Relaxed structures from a DFT study of interstitial H near the interface of SiO2 on the polar faces of 4H-SiC

They can include metastable forms and reference structures, such as a clean host or a free molecule. Learned potentials proposed many of the starting structures, and made any amorphous part.

A periodic cell (C91H9O63Si120, charge -1), relaxed in r2SCAN:
283
Lattice="11.0972 0 0 -0.4268 11.089 0 -0.8096 0.6209 25.9901" pbc="T T T"
C 4.061 4.634 0.498
C 4.932 1.633 0.638
C 3.17 7.623 0.62
C 7.96 1.04 0.727
C 1.885 2.38 0.749
C 0.972 5.299 0.723
C 6.159 6.861 0.691
C 8.276 9.025 0.693
C 2.317 10.558 0.749
C 10.85 0.109 0.752
C 10.015 3.05 0.775
C 7.033 3.889 0.768
C 9.184 6.065 0.806
C 0.183 8.286 0.792
C 5.303 9.814 0.773
Si 3.624 2.896 1.23
Si 2.754 5.851 1.17
Si 6.596 2.174 1.343
Si 5.74 5.129 1.291
Si 7.855 7.319 1.348
Si 4.878 8.083 1.328
Si 1.894 8.816 1.338
Si 7.033 10.319 1.267
Si 1.458 0.659 1.375
Si 0.606 3.576 1.381
Si 8.738 4.316 1.385
Si -0.225 6.583 1.432
Si 9.984 9.496 1.372
Si 4.034 11.041 1.357
Si 9.633 1.363 1.487
C 3.619 2.898 3.15
C 2.751 5.841 3.121
C 6.595 2.151 3.225
C 5.729 5.112 3.186
C 7.877 7.316 3.225
C 4.878 8.069 3.204
C 1.904 8.802 3.222
C 10.001 9.518 3.249
C 7.035 10.31 3.182
C 4.034 11.034 3.231
C 1.467 0.667 3.25
C 9.604 1.386 3.316
C 0.619 3.607 3.256
C 8.737 4.355 3.253
C -0.221 6.57 3.282
Si 5.307 3.387 3.838
Si 2.342 4.123 3.824
Si 4.45 6.341 3.825
Si 6.591 8.567 3.833
Si 6.171 0.428 3.859
Si 3.183 1.179 3.852
Si 0.208 1.893 3.921
Si 8.302 2.631 3.884
Si 10.446 4.841 3.891
Si 7.439 5.591 3.853
Si 1.498 7.07 3.851
Si 9.582 7.803 3.887
Si 3.607 9.302 3.86
Si 0.62 10.025 3.878
Si 8.729 10.751 3.893
C 6.17 0.417 5.746
C 3.179 1.176 5.745
C 5.308 3.385 5.728
C 2.345 4.122 5.733
C 7.443 5.593 5.742
C 4.455 6.346 5.726
C 1.494 7.071 5.744
C 6.59 8.559 5.723
C 3.607 9.297 5.744
C 0.196 1.895 5.792
C 8.303 2.632 5.754
C 10.445 4.848 5.767
C 9.586 7.806 5.767
C 0.624 10.028 5.77
C 8.73 10.755 5.765
Si 1.48 0.67 6.407
Si 9.571 1.392 6.405
Si 6.588 2.151 6.363
Si 3.619 2.886 6.404
Si 0.642 3.625 6.387
Si 8.729 4.357 6.375
Si 5.728 5.111 6.364
Si 2.766 5.841 6.387
Si -0.215 6.576 6.375
Si 7.863 7.325 6.366
Si 4.887 8.074 6.388
Si 1.911 8.796 6.391
Si 10.011 9.533 6.401
Si 7.023 10.27 6.385
Si 4.024 11.023 6.378
C 6.594 2.185 8.209
C 5.726 5.126 8.247
C -0.211 6.58 8.25
C 7.867 7.324 8.241
C 7.051 10.244 8.243
C 3.978 11.007 8.237
C 1.465 0.672 8.294
C 9.546 1.384 8.272
C 3.635 2.866 8.298
C 0.645 3.624 8.264
C 8.739 4.361 8.252
C 2.764 5.842 8.284
C 4.894 8.095 8.278
C 1.904 8.79 8.28
C 10.019 9.533 8.284
Si 6.994 3.872 8.83
Si 9.165 6.111 8.831
Si 7.766 0.892 8.945
Si 1.928 2.399 8.924
Si 10.032 3.091 8.854
Si 4.037 4.592 8.917
Si 1.057 5.344 8.912
Si 6.155 6.851 8.89
Si 3.205 7.575 8.917
Si 0.202 8.3 8.903
Si 8.303 9.041 8.895
Si 5.331 9.89 8.949
Si 2.32 10.523 8.905
Si -0.683 11.276 8.909
Si 4.969 1.572 8.968
H 6.158 0.438 9.545
C 10.052 3.098 10.721
C 6.984 3.85 10.691
C 9.163 6.119 10.683
C 1.906 2.411 10.839
C 4.037 4.613 10.833
C 1.052 5.344 10.826
C 6.166 6.83 10.795
C 3.192 7.568 10.83
C 0.194 8.296 10.798
C 8.297 9.046 10.801
C 2.326 10.525 10.806
C -0.666 11.275 10.809
C 7.895 0.929 10.865
C 4.866 1.665 10.908
C 5.306 9.769 10.862
Si 8.73 4.353 11.111
Si 1.474 0.676 11.415
Si 5.771 5.092 11.396
Si -0.257 6.562 11.402
Si 7.881 7.302 11.394
Si 1.899 8.803 11.423
Si 10.012 9.545 11.402
Si 9.593 1.428 11.467
Si 6.605 2.164 11.469
Si 3.596 2.907 11.514
Si 0.603 3.622 11.459
Si 2.765 5.846 11.458
Si 4.9 8.056 11.477
Si 7.02 10.281 11.457
Si 4.022 11 11.494
C 8.737 4.339 12.839
C 1.477 0.68 13.281
C 5.814 5.08 13.287
C -0.285 6.536 13.31
C 7.9 7.273 13.299
C 1.878 8.798 13.305
C 10.016 9.56 13.28
C 6.62 2.179 13.411
C 0.565 3.629 13.423
C 2.781 5.86 13.373
C 4.917 8.05 13.431
C 7.023 10.278 13.353
C 4.016 10.98 13.423
C 9.589 1.456 13.457
C 3.578 2.927 13.487
Si 7.636 5.44 13.811
Si 8.357 2.88 13.9
Si 10.195 4.795 13.863
Si 4.55 6.297 13.938
Si 1.42 7.075 13.906
Si 9.596 7.817 13.86
Si 0.618 10.047 13.897
Si 8.731 10.781 13.947
Si 6.168 0.427 13.977
Si 3.164 1.15 13.978
Si 0.227 1.878 14.008
Si 5.345 3.413 13.98
Si 6.661 8.526 13.981
Si 3.556 9.217 14.045
Si 2.245 4.197 14.055
C 8.722 4.413 15.164
H 1.262 7.148 15.354
O 9.541 7.947 15.497
O 6.051 0.425 15.599
O 2.961 1.03 15.615
O 5.507 3.621 15.619
O 4.777 6.159 15.576
O 6.989 8.561 15.621
O 0.672 10.214 15.55
O 8.738 10.522 15.586
O 0.433 1.665 15.677
O 1.99 4.483 15.679
O 3.321 8.945 15.67
Si 8.489 9.009 16.144
Si 1.534 0.547 16.234
H 8.705 4.459 16.25
Si 5.179 4.911 16.538
H 10.393 1.738 17.091
Si 2.395 5.131 17.112
O 2.438 6.748 17.122
Si 3.077 8.243 17.122
Si 6.216 0.746 17.154
O 7.438 1.788 17.324
O 3.876 4.567 17.437
O 6.269 5.281 17.672
O 8.756 8.961 17.716
O 4.88 1.45 17.764
O 4.541 8.176 17.798
O 1.226 11.505 17.839
O 6.081 10.409 17.886
O 10.01 1.531 17.957
O 2.093 9.101 18.086
O 1.494 4.579 18.341
Si 8.601 2.153 18.386
O 8.719 3.775 18.529
Si 5.575 9.066 18.644
O 8.946 6.483 18.709
Si 8.388 7.99 18.947
Si 1.477 10.325 18.948
O 6.776 8.067 19.06
Si 4.552 2.213 19.159
O 2.989 2.598 19.294
Si 5.878 5.037 19.265
O 5.487 3.481 19.43
Si 8.697 5.078 19.491
Si 1.878 3.701 19.662
H 4.829 5.931 19.745
O 0.06 10.015 19.652
O 8.154 1.451 19.777
O 4.844 9.551 19.988
O 7.224 5.23 20.147
O 0.523 2.994 20.206
O 2.498 10.668 20.184
O 4.962 1.162 20.309
O 9.044 8.587 20.286
O 9.8 4.872 20.649
Si 4.052 10.761 20.683
Si 10.089 9.694 20.821
O 2.431 4.65 20.886
Si 8.663 1.167 21.279
Si -0.521 3.604 21.3
O 9.251 10.99 21.311
O 9.514 2.479 21.728
O 1.05 6.701 21.75
O -0.229 9.03 22.077
O 7.344 0.931 22.208
Si 1.649 5.251 22.18
O 4.519 10.66 22.232
O 0.406 4.222 22.5
Si 0.195 7.64 22.758
Si 5.62 11.523 23.071
O 9.965 6.798 23.198
O 2.53 5.516 23.509
O 5.215 1.574 23.824
O 1.145 7.916 24.043
O 8.837 4.46 24.09
O 4.104 3.702 24.215
O 9.767 2.032 24.31
O 5.079 5.991 24.302
O 3.936 8.182 24.262
O 6.675 8.25 24.268
O 2.384 10.114 24.326
O 8.708 10.377 24.323
O 6.163 10.656 24.306
O 0 11.239 24.322
O 2.621 1.581 24.358
Si 9.591 5.878 24.47
Si 3.679 5.178 24.609
Si 4.072 2.207 24.75
Si 5.321 7.513 24.817
Si 2.443 8.561 24.766
Si 7.317 9.671 24.835
Si 1.498 11.318 24.901
Si 9.633 11.626 24.883
Si 8.8 3.123 25.041
O 7.446 2.143 25.314
O -0.092 5.669 25.279
O 8.546 6.764 25.345
H 0.99 3.013 25.645
H 6.256 4.498 25.664
H -0.647 8.859 25.687
H 4.461 10.446 25.671

A periodic cell (C91H9O63Si120, charge +1), relaxed in HSE06:
283
Lattice="11.0972 0 0 -0.4268 11.089 0 -0.8096 0.6209 25.9901" pbc="T T T"
C 4.061 4.633 0.506
C 4.934 1.632 0.65
C 3.17 7.623 0.628
C 7.966 1.043 0.732
C 0.97 5.298 0.725
C 6.158 6.861 0.702
C 8.276 9.027 0.704
C 10.852 0.109 0.77
C 1.887 2.379 0.763
C 10.014 3.048 0.795
C 7.034 3.889 0.779
C 9.186 6.066 0.807
C 0.183 8.287 0.808
C 5.307 9.814 0.782
C 2.319 10.558 0.761
Si 3.628 2.897 1.227
Si 2.753 5.851 1.166
Si 6.599 2.173 1.343
Si 5.738 5.129 1.287
Si 7.855 7.319 1.346
Si 4.878 8.082 1.326
Si 1.896 8.816 1.34
Si 7.037 10.323 1.264
Si 1.459 0.658 1.377
Si 0.607 3.576 1.383
Si 8.739 4.318 1.387
Si -0.224 6.582 1.437
Si 9.982 9.496 1.376
Si 4.035 11.04 1.355
Si 9.636 1.361 1.496
C 2.752 5.843 3.122
C 6.599 2.15 3.233
C 3.621 2.897 3.159
C 5.73 5.112 3.191
C 7.878 7.317 3.233
C 4.881 8.068 3.213
C 1.905 8.802 3.23
C 7.038 10.308 3.187
C 4.037 11.031 3.237
C 1.469 0.664 3.259
C 9.607 1.383 3.332
C 0.62 3.606 3.263
C 8.738 4.358 3.261
C -0.219 6.569 3.292
C 10.002 9.518 3.261
Si 6.177 0.423 3.84
Si 3.184 1.175 3.836
Si 5.313 3.388 3.822
Si 2.34 4.128 3.805
Si 7.44 5.593 3.847
Si 4.449 6.339 3.814
Si 1.499 7.069 3.846
Si 6.594 8.568 3.827
Si 3.607 9.298 3.847
Si 0.214 1.893 3.915
Si 8.308 2.633 3.872
Si 10.448 4.843 3.887
Si 9.583 7.801 3.884
Si 0.62 10.023 3.874
Si 8.729 10.747 3.893
C 6.176 0.413 5.737
C 3.186 1.169 5.744
C 5.317 3.381 5.728
C 2.338 4.132 5.72
C 7.444 5.594 5.743
C 4.455 6.34 5.724
C 1.496 7.071 5.746
C 6.591 8.563 5.731
C 3.606 9.288 5.744
C 0.207 1.895 5.793
C 8.315 2.634 5.755
C 10.447 4.848 5.769
C 9.587 7.805 5.769
C 0.624 10.027 5.773
C 8.727 10.752 5.777
Si 6.611 2.142 6.31
Si 3.603 2.904 6.326
Si 4.036 11.002 6.326
Si 1.483 0.665 6.396
Si 9.587 1.39 6.378
Si 0.64 3.627 6.375
Si 8.733 4.365 6.364
Si 5.732 5.114 6.35
Si 2.765 5.845 6.378
Si -0.213 6.577 6.367
Si 7.867 7.326 6.357
Si 4.889 8.061 6.364
Si 1.906 8.793 6.383
Si 10.013 9.528 6.395
Si 7.02 10.271 6.386
C 6.622 2.135 8.219
C 3.613 2.891 8.247
C 8.736 4.357 8.245
C 5.726 5.112 8.24
C -0.208 6.581 8.245
C 7.862 7.332 8.235
C 4.038 10.998 8.248
C 1.485 0.671 8.293
C 9.582 1.391 8.253
C 0.653 3.627 8.258
C 2.763 5.835 8.281
C 4.887 8.064 8.264
C 1.912 8.797 8.278
C 10.014 9.535 8.281
C 7.016 10.279 8.283
Si 4.919 1.641 8.55
Si 10.044 3.105 8.849
Si 6.999 3.876 8.829
Si 9.166 6.118 8.823
Si 7.891 0.905 8.914
Si 1.908 2.398 8.929
Si 4.04 4.611 8.924
Si 1.054 5.347 8.914
Si 6.166 6.834 8.889
Si 3.19 7.563 8.919
Si 0.199 8.3 8.902
Si 8.3 9.043 8.903
Si 5.32 9.775 8.924
Si 2.325 10.52 8.917
Si -0.662 11.264 8.909
H 4.314 1.761 10.136
C 10.05 3.093 10.708
C 6.974 3.846 10.677
C 9.157 6.121 10.67
C 7.866 0.927 10.821
C 1.917 2.415 10.844
C 4.031 4.599 10.837
C 1.047 5.343 10.821
C 6.16 6.829 10.784
C 3.189 7.566 10.824
C 0.189 8.296 10.79
C 8.289 9.048 10.796
C 5.299 9.789 10.83
C 2.328 10.526 10.807
C -0.67 11.277 10.8
C 4.84 1.651 11.105
Si 8.731 4.356 11.093
Si 1.468 0.677 11.42
Si 5.766 5.095 11.398
Si -0.264 6.562 11.401
Si 7.878 7.3 11.39
Si 1.889 8.794 11.426
Si 10.009 9.543 11.398
Si 7.015 10.28 11.446
Si 9.585 1.428 11.46
Si 6.627 2.183 11.474
Si 0.594 3.627 11.466
Si 2.753 5.848 11.465
Si 4.895 8.055 11.473
Si 3.547 2.956 11.634
Si 4 10.947 11.557
C 8.727 4.335 12.815
C 1.472 0.679 13.273
C 5.809 5.079 13.273
C -0.294 6.531 13.298
C 7.893 7.267 13.281
C 1.87 8.796 13.298
C 10.009 9.558 13.263
C 7.012 10.28 13.33
C 9.574 1.451 13.43
C 6.61 2.177 13.394
C 0.552 3.627 13.414
C 2.772 5.859 13.368
C 4.911 8.052 13.41
C 3.556 2.941 13.546
C 4.007 10.961 13.451
Si 10.182 4.793 13.846
Si 7.631 5.436 13.795
Si 9.587 7.814 13.849
Si 8.352 2.882 13.885
Si 4.546 6.296 13.932
Si 1.409 7.074 13.904
Si 0.608 10.045 13.893
Si 8.723 10.771 13.935
Si 6.167 0.423 13.989
Si 3.147 1.141 14.002
Si 0.215 1.873 14.002
Si 5.348 3.423 13.996
Si 6.657 8.523 13.965
Si 2.214 4.214 14.086
Si 3.543 9.199 14.063
C 8.713 4.409 15.133
H 1.251 7.148 15.351
O 9.53 7.942 15.475
O 0.65 10.212 15.533
O 6.064 0.451 15.598
O 2.934 1.012 15.622
O 5.535 3.643 15.614
O 4.782 6.16 15.555
O 6.985 8.559 15.59
O 8.727 10.508 15.56
O 0.417 1.657 15.655
O 1.925 4.514 15.683
O 3.306 8.919 15.667
Si 8.479 8.999 16.134
Si 1.503 0.536 16.24
H 8.697 4.45 16.218
Si 5.169 4.923 16.54
H 10.393 1.803 17.106
Si 2.369 5.142 17.121
O 2.421 6.754 17.111
Si 3.06 8.245 17.14
Si 6.214 0.753 17.167
O 7.446 1.776 17.334
O 3.848 4.561 17.39
O 6.239 5.299 17.678
O 8.738 8.942 17.697
O 4.88 1.468 17.754
O 4.521 8.188 17.807
O 1.194 11.492 17.835
O 6.054 10.405 17.873
O 10.011 1.562 17.957
O 2.068 9.107 18.077
Si 8.598 2.166 18.397
O 1.488 4.591 18.354
O 8.695 3.789 18.513
O 8.931 6.484 18.719
Si 5.561 9.072 18.655
Si 8.374 7.989 18.948
Si 1.46 10.323 18.957
O 6.764 8.075 19.055
Si 4.538 2.22 19.153
O 2.976 2.604 19.279
Si 5.86 5.045 19.276
O 5.462 3.492 19.421
Si 8.681 5.077 19.496
Si 1.874 3.704 19.67
O 0.051 10.018 19.666
O 8.166 1.465 19.788
H 4.809 5.938 19.755
O 4.84 9.56 19.998
O 7.209 5.231 20.149
O 0.521 3 20.207
O 2.494 10.668 20.174
O 4.947 1.166 20.295
O 9.031 8.6 20.274
O 9.778 4.852 20.65
Si 4.043 10.771 20.681
Si 10.077 9.692 20.827
O 2.433 4.649 20.889
Si 8.667 1.169 21.288
Si -0.523 3.6 21.303
O 9.24 10.982 21.322
O 9.529 2.466 21.747
O 1.055 6.7 21.763
O -0.247 9.016 22.079
O 7.343 0.937 22.211
Si 1.649 5.247 22.181
O 4.51 10.683 22.23
O 0.405 4.225 22.497
Si 0.194 7.635 22.762
Si 5.621 11.527 23.067
O 9.974 6.79 23.218
O 2.529 5.503 23.516
O 5.228 1.57 23.847
O 1.144 7.921 24.049
O 8.83 4.462 24.124
O 4.114 3.7 24.234
O 9.764 2.033 24.335
O 5.078 5.991 24.32
O 3.935 8.182 24.279
O 6.679 8.245 24.293
O 2.386 10.116 24.344
O 6.164 10.651 24.3
O 0 11.245 24.345
O 2.625 1.583 24.377
O 8.711 10.377 24.351
Si 9.593 5.876 24.483
Si 3.68 5.175 24.606
Si 4.078 2.204 24.752
Si 5.319 7.514 24.823
Si 2.44 8.562 24.766
Si 7.315 9.672 24.837
Si 1.5 11.321 24.907
Si 9.633 11.627 24.895
Si 8.799 3.121 25.059
O 7.451 2.14 25.35
O -0.098 5.663 25.307
O 8.559 6.766 25.368
H 0.995 3.008 25.659
H 6.256 4.499 25.675
H -0.647 8.861 25.704
H 4.468 10.445 25.68

A periodic cell (C91H9O63Si120, charge +1), relaxed in HSE06:
283
Lattice="11.0972 0 0 -0.4268 11.089 0 -0.8096 0.6209 25.9901" pbc="T T T"
C 4.056 4.631 0.51
C 3.164 7.621 0.634
C 7.959 1.044 0.739
C 4.93 1.631 0.656
C 0.965 5.297 0.728
C 6.151 6.86 0.71
C 8.269 9.028 0.71
C 10.847 0.11 0.776
C 1.883 2.378 0.769
C 10.01 3.048 0.801
C 7.028 3.887 0.787
C 9.18 6.064 0.811
C 0.178 8.287 0.812
C 5.301 9.814 0.789
C 2.314 10.557 0.768
Si 3.624 2.895 1.236
Si 2.748 5.848 1.171
Si 5.731 5.126 1.296
Si 4.872 8.082 1.333
Si 1.891 8.815 1.345
Si 7.03 10.324 1.273
Si 1.455 0.658 1.385
Si 6.592 2.172 1.355
Si 0.603 3.576 1.389
Si 8.733 4.316 1.395
Si -0.231 6.581 1.439
Si 7.849 7.318 1.351
Si 9.976 9.497 1.38
Si 4.03 11.04 1.364
Si 9.629 1.361 1.504
C 2.747 5.838 3.127
C 6.59 2.148 3.243
C 3.617 2.894 3.167
C 5.723 5.108 3.2
C 7.871 7.316 3.237
C 4.874 8.068 3.22
C 1.901 8.8 3.236
C 7.03 10.309 3.196
C 4.031 11.033 3.246
C 1.464 0.665 3.266
C 9.597 1.384 3.34
C 0.616 3.606 3.269
C 8.731 4.354 3.269
C -0.226 6.567 3.293
C 9.994 9.518 3.264
Si 5.305 3.384 3.841
Si 2.338 4.121 3.818
Si 4.444 6.337 3.819
Si 1.493 7.065 3.843
Si 6.588 8.568 3.831
Si 6.167 0.425 3.858
Si 3.181 1.176 3.852
Si 0.205 1.893 3.917
Si 8.293 2.63 3.889
Si 10.44 4.84 3.89
Si 7.433 5.591 3.852
Si 9.577 7.8 3.885
Si 3.604 9.302 3.858
Si 0.613 10.021 3.873
Si 8.72 10.747 3.897
C 5.309 3.377 5.746
C 2.341 4.12 5.734
C 7.438 5.593 5.747
C 4.45 6.34 5.728
C 1.49 7.062 5.741
C 6.587 8.563 5.735
C 6.166 0.413 5.756
C 3.179 1.169 5.76
C 0.194 1.896 5.794
C 8.291 2.629 5.773
C 10.438 4.845 5.771
C 9.581 7.803 5.77
C 3.604 9.298 5.757
C 0.616 10.024 5.771
C 8.719 10.751 5.781
Si 1.472 0.667 6.381
Si 9.572 1.393 6.379
Si 6.581 2.135 6.371
Si 3.61 2.889 6.38
Si 0.637 3.626 6.373
Si 8.723 4.359 6.368
Si 5.726 5.108 6.355
Si 2.761 5.837 6.374
Si -0.221 6.573 6.362
Si 7.86 7.324 6.356
Si 4.884 8.062 6.361
Si 1.902 8.784 6.358
Si 10.004 9.527 6.39
Si 7.011 10.274 6.391
Si 4.034 11.022 6.373
C 5.724 5.11 8.243
C -0.215 6.577 8.243
C 7.859 7.332 8.236
C 1.466 0.666 8.281
C 9.571 1.392 8.256
C 6.578 2.123 8.26
C 3.612 2.88 8.289
C 0.642 3.626 8.256
C 8.728 4.356 8.25
C 2.759 5.835 8.277
C 4.887 8.063 8.264
C 1.897 8.768 8.258
C 10.006 9.534 8.28
C 7.008 10.28 8.29
C 4.02 11.011 8.286
Si 10.037 3.107 8.846
Si 6.99 3.858 8.833
Si 9.16 6.114 8.819
Si 2.296 10.485 8.801
Si 7.872 0.918 8.914
Si 4.886 1.651 8.928
Si 1.905 2.403 8.916
Si 4.035 4.605 8.914
Si 1.052 5.345 8.905
Si 6.165 6.828 8.884
Si 3.195 7.554 8.9
Si 0.187 8.294 8.887
Si 8.292 9.044 8.899
Si 5.306 9.78 8.916
Si -0.678 11.266 8.9
H 3.301 0.375 10.385
C 10.054 3.099 10.708
C 6.986 3.852 10.684
C 9.172 6.133 10.669
C 7.875 0.927 10.826
C 1.905 2.414 10.83
C 4.041 4.609 10.822
C 1.056 5.351 10.815
C 6.172 6.829 10.783
C 3.207 7.577 10.809
C 0.217 8.323 10.78
C 8.302 9.046 10.795
C 5.322 9.776 10.832
C 2.313 10.592 10.78
C -0.688 11.282 10.796
C 4.881 1.64 10.883
Si 8.738 4.364 11.091
Si 1.403 0.718 11.437
Si 5.776 5.094 11.39
Si -0.248 6.571 11.394
Si 7.888 7.301 11.388
Si 1.921 8.778 11.412
Si 10.014 9.549 11.397
Si 7.042 10.283 11.447
Si 9.576 1.44 11.46
Si 6.618 2.176 11.458
Si 3.599 2.91 11.516
Si 0.599 3.635 11.459
Si 2.768 5.844 11.453
Si 4.917 8.05 11.472
Si 4.147 10.993 11.584
C 8.744 4.347 12.814
C 1.474 0.69 13.273
C 5.823 5.086 13.267
C -0.276 6.545 13.291
C 7.907 7.274 13.28
C 1.896 8.826 13.27
C 10.023 9.564 13.261
C 7.028 10.286 13.332
C 9.585 1.461 13.433
C 6.627 2.186 13.388
C 0.565 3.636 13.408
C 2.79 5.87 13.353
C 4.927 8.059 13.407
C 4.032 10.985 13.444
C 3.584 2.932 13.468
Si 10.197 4.804 13.844
Si 7.643 5.443 13.793
Si 9.601 7.821 13.847
Si 8.363 2.895 13.88
Si 4.563 6.3 13.927
Si 1.429 7.087 13.881
Si 0.618 10.057 13.885
Si 8.738 10.78 13.937
Si 6.199 0.444 13.996
Si 3.159 1.165 13.977
Si 0.221 1.888 14.007
Si 5.355 3.425 13.97
Si 2.243 4.211 14.047
Si 6.675 8.529 13.966
Si 3.568 9.21 14.053
C 8.727 4.419 15.133
H 1.278 7.196 15.326
O 4.798 6.166 15.549
O 9.547 7.949 15.473
O 0.677 10.219 15.523
O 6.076 0.451 15.6
O 2.948 1.033 15.597
O 5.517 3.639 15.593
O 7 8.565 15.59
O 8.745 10.512 15.56
O 0.429 1.663 15.657
O 1.977 4.503 15.653
O 3.317 8.935 15.653
Si 8.495 9.004 16.134
Si 1.525 0.547 16.231
H 8.711 4.459 16.218
Si 5.182 4.92 16.528
H 10.403 1.798 17.113
Si 2.388 5.142 17.099
O 2.432 6.756 17.08
Si 3.069 8.249 17.125
Si 6.223 0.757 17.171
O 7.453 1.782 17.334
O 3.867 4.574 17.393
O 4.884 1.469 17.749
O 6.261 5.284 17.661
O 8.753 8.944 17.697
O 4.529 8.195 17.793
O 1.217 11.493 17.824
O 6.065 10.409 17.872
O 10.015 1.55 17.959
O 2.071 9.103 18.063
O 1.497 4.593 18.326
Si 8.607 2.165 18.4
O 8.714 3.787 18.511
Si 5.57 9.073 18.65
O 8.942 6.483 18.714
Si 8.384 7.988 18.945
Si 1.468 10.321 18.949
O 6.773 8.074 19.042
Si 4.542 2.223 19.149
O 2.981 2.612 19.269
Si 5.871 5.043 19.26
O 5.47 3.491 19.415
Si 8.692 5.077 19.493
Si 1.877 3.715 19.653
H 4.822 5.942 19.727
O 0.059 10.02 19.658
O 8.169 1.466 19.789
O 4.849 9.558 19.993
O 7.216 5.23 20.137
O 0.523 3.012 20.189
O 2.503 10.661 20.165
O 4.949 1.166 20.288
O 9.038 8.6 20.27
O 9.783 4.855 20.652
Si 4.05 10.769 20.677
Si 10.085 9.692 20.824
O 2.433 4.663 20.871
Si 8.672 1.168 21.289
Si -0.515 3.601 21.297
O 9.245 10.982 21.317
O 9.541 2.464 21.74
O 1.054 6.7 21.763
O -0.242 9.014 22.075
O 7.348 0.939 22.213
Si 1.655 5.25 22.174
O 4.517 10.683 22.224
O 0.417 4.219 22.489
Si 0.194 7.634 22.765
Si 5.624 11.53 23.069
O 9.972 6.789 23.221
O 2.536 5.501 23.508
O 5.223 1.569 23.845
O 8.829 4.46 24.126
O 1.142 7.918 24.051
O 4.113 3.699 24.239
O 9.754 2.03 24.338
O 5.076 5.991 24.326
O 3.931 8.182 24.284
O 6.673 8.246 24.3
O 2.379 10.115 24.349
O 6.163 10.653 24.302
O 2.624 1.581 24.382
O 8.709 10.375 24.357
O -0.004 11.247 24.351
Si 9.589 5.875 24.487
Si 3.678 5.174 24.61
Si 4.077 2.203 24.758
Si 5.315 7.514 24.831
Si 2.436 8.561 24.772
Si 7.311 9.673 24.844
Si 1.496 11.321 24.914
Si 9.629 11.627 24.902
Si 8.793 3.12 25.065
O -0.102 5.663 25.309
O 7.444 2.142 25.356
O 8.553 6.762 25.372
H 0.992 3.007 25.665
H 6.249 4.495 25.683
H -0.651 8.862 25.708
H 4.461 10.446 25.686
